Relaxed surfaces of ZnLi2F4 (Cmmm)

Miller indices refer to the conventional cell with roughly a = 5.8 Å, b = 8.2 Å, c = 3.0 Å. A slab's termination, or an adsorbate's site, needn't be the most stable one. Unless it was free, the lattice is the bulk crystal's, which may come from another functional.

A (130) slab (40 F, 20 Li and 10 Zn atoms), relaxed in r2SCAN with the first 24 atoms held:
70
Lattice="5.9859 0 0 0 9.5732 0 0 0 26.6842" pbc="T T F"
F 1.496 3.939 11.408
F 4.489 3.939 11.408
F 0 8.692 11.546
F 2.993 8.692 11.546
Li 1.496 7.358 12.08
Li 4.489 7.358 12.08
F 0 6.024 12.613
F 2.993 6.024 12.613
F 1.496 1.203 12.751
F 4.489 1.203 12.751
Zn 0 0 13.342
Zn 2.993 0 13.342
Li 1.496 4.787 13.342
Li 4.489 4.787 13.342
F 1.496 8.37 13.933
F 4.489 8.37 13.933
F 0 3.549 14.071
F 2.993 3.549 14.071
Li 1.496 2.215 14.605
Li 4.489 2.215 14.605
F 0 0.882 15.138
F 2.993 0.882 15.138
F 1.496 5.634 15.276
F 4.489 5.634 15.276
F 4.489 1.733 7.501
F 1.496 2.042 7.679
F 3.126 6.517 7.875
F 5.853 6.517 7.875
Li 4.489 5.225 7.983
F 1.496 9.099 8.236
Zn 0.026 0.834 8.325
Zn 2.967 0.834 8.325
Li 1.496 3.79 8.266
Li 1.496 7.117 8.367
Li 4.489 7.393 8.655
F 4.489 9.175 8.898
F 3.136 4.116 9.027
F 5.843 4.116 9.027
Li 4.489 2.89 9.834
F 3.077 1.594 10.12
F 5.902 1.594 10.12
F 1.496 6.396 10.261
F 4.489 6.437 10.328
Zn 0.004 5.149 10.739
Zn 2.989 5.149 10.739
Li 4.489 0.294 10.893
Li 1.496 2.022 11.113
Li 4.489 7.551 15.571
Li 1.496 9.279 15.791
Zn 2.997 4.424 15.945
Zn 5.982 4.424 15.945
F 1.496 3.136 16.357
F 4.489 3.177 16.423
F 0.084 7.979 16.564
F 2.909 7.979 16.564
Li 1.496 6.683 16.85
F 0.143 5.457 17.657
F 2.85 5.457 17.657
F 1.496 0.398 17.786
Li 1.496 2.18 18.029
Li 4.489 2.456 18.317
F 4.489 0.475 18.448
Li 4.489 5.783 18.418
Zn 3.019 8.739 18.359
Zn 5.96 8.739 18.359
Li 1.496 4.349 18.702
F 0.133 3.056 18.81
F 2.86 3.056 18.81
F 4.489 7.531 19.005
F 1.496 7.84 19.184

A (130) slab (20 F, 10 Li and 5 Zn atoms), relaxed in r2SCAN with the first 12 atoms held:
35
Lattice="2.9929 0 0 0 9.5732 0 0 0 26.5458" pbc="T T F"
Zn 0 4.431 11.35
Li 1.496 9.217 11.35
F 1.496 3.227 11.941
F 0 7.98 12.08
Li 1.496 6.646 12.613
F 0 5.312 13.146
F 1.496 0.492 13.284
Li 1.496 4.075 13.875
Zn 0 8.861 13.875
F 1.496 7.658 14.466
F 0 2.837 14.605
Li 1.496 1.504 15.138
F 0 8.25 7.338
Li 1.496 7.132 7.794
F 0 5.708 8.138
F 1.496 1.211 8.452
Li 1.496 4.71 8.628
Zn 0 9.509 8.76
F 0 3.477 9.64
F 1.496 8.408 9.627
Li 1.496 2.115 10.114
F 0 0.837 10.754
F 1.496 5.694 10.976
F 0 0.071 15.77
Li 1.496 8.466 16.154
Zn 0 3.457 16.624
F 1.496 4.815 16.62
F 1.496 2.122 16.842
F 0 7.469 17.322
Li 1.496 6.29 17.73
Li 1.496 2.182 18.739
F 0 3.219 18.67
F 1.496 0.223 19.116
Zn 0 8.456 19.129
F 1.496 7.197 19.518

A (111) slab (40 F, 20 Li and 10 Zn atoms), relaxed in r2SCAN with the first 24 atoms held:
70
Lattice="5.913 0 0 2.6673 9.669 0 0 0 26.7132" pbc="T T F"
F 4.486 1.267 11.426
F 2.863 6.101 11.426
F 1.407 1.267 11.499
F 5.697 6.101 11.499
Li 5.859 2.672 12.091
Li 4.236 7.506 12.091
F 4.398 4.076 12.684
F 2.775 8.911 12.684
F 1.319 4.076 12.757
F 5.61 8.911 12.757
Zn 1.515 0.509 13.357
Li 4.471 0.509 13.357
Li 2.849 5.343 13.357
Zn 5.805 5.343 13.357
F 2.922 1.775 14.03
F 6.001 1.775 13.956
F 4.378 6.61 13.956
F 7.212 6.61 14.03
Li 1.461 3.18 14.622
Li 5.751 8.015 14.622
F 5.913 4.585 15.214
F 4.29 9.419 15.214
F 2.834 4.585 15.287
F 7.124 9.419 15.287
F 1.164 3.533 7.455
F 5.717 7.937 7.642
F 2.774 8.04 7.896
F 4.07 2.946 8.148
Li 5.774 6.213 8.243
Zn 2.659 4.253 8.301
Zn 7.133 9.073 8.286
Li 4.302 8.956 8.383
Li 5.855 2.743 8.515
F 5.825 0.823 8.894
F 4.117 5.623 8.902
F 7.344 5.707 9.045
F 2.997 0.501 9.061
Li 2.709 6.999 9.593
Li 3.606 2.062 9.837
F 7.262 8.368 10.211
F 2.728 3.645 10.274
F 5.761 3.56 10.326
F 4.142 8.352 10.314
Zn 0.041 0.04 10.791
Zn 4.29 4.806 10.793
Li 7.234 4.885 10.863
Li 5.742 9.336 10.872
Li 5.868 1.35 15.841
Li 4.376 5.801 15.85
Zn 2.989 0.977 15.923
Zn 7.32 5.88 15.92
F 1.555 2.334 16.399
F 2.969 7.041 16.44
F 5.85 7.126 16.388
F 4.348 2.318 16.503
Li 8.005 8.624 16.876
Li 2.988 3.687 17.121
F 5.946 0.516 17.652
F 4.266 4.979 17.668
F 3.118 0.194 17.819
F 1.58 5.063 17.811
Li 5.755 7.943 18.199
Li 1.395 1.73 18.33
Zn 4.477 1.613 18.428
Zn 3.039 6.433 18.412
Li 5.836 4.473 18.47
F 7.54 7.74 18.565
F 2.923 2.646 18.818
F 5.893 2.749 19.071
F 4.533 7.153 19.259

A (110) slab (24 F, 12 Li and 6 Zn atoms), relaxed in r2SCAN with the first 16 atoms held:
42
Lattice="5.0996 0 0 0 5.9859 0 0 0 28.2792" pbc="T T F"
Li 0.941 1.496 11.77
Li 0.941 4.489 11.77
F 0.227 0 13.016
F 2.635 1.496 13.03
F 0.227 2.993 13.016
F 2.635 4.489 13.03
Zn 1.882 0 14.14
Li 4.432 1.496 14.14
Zn 1.882 2.993 14.14
Li 4.432 4.489 14.14
F 1.129 1.496 15.249
F 1.129 4.489 15.249
F 3.537 0 15.263
F 3.537 2.993 15.263
Li 2.823 1.496 16.509
Li 2.823 4.489 16.509
Li 3.878 1.496 7.441
F 0.613 1.496 7.986
F 1.075 4.489 8.311
F 3.46 0.087 8.459
F 3.46 2.906 8.459
Zn 0.198 3.01 9.277
Zn 0.198 5.969 9.277
Li 2.754 4.489 9.357
Li 2.851 1.496 9.945
F 4.524 4.489 10.435
F 4.608 1.496 10.5
F 1.74 0.045 10.569
F 1.74 2.948 10.569
F 2.024 3.038 17.71
F 2.024 5.941 17.71
F 4.339 1.496 17.844
F 4.255 4.489 17.78
Li 0.912 4.489 18.334
Li 1.009 1.496 18.922
Zn 3.565 0.017 19.002
Zn 3.565 2.976 19.002
F 0.303 3.08 19.82
F 0.303 5.899 19.82
F 2.688 1.496 19.969
F 3.151 4.489 20.294
Li 4.986 4.489 20.839
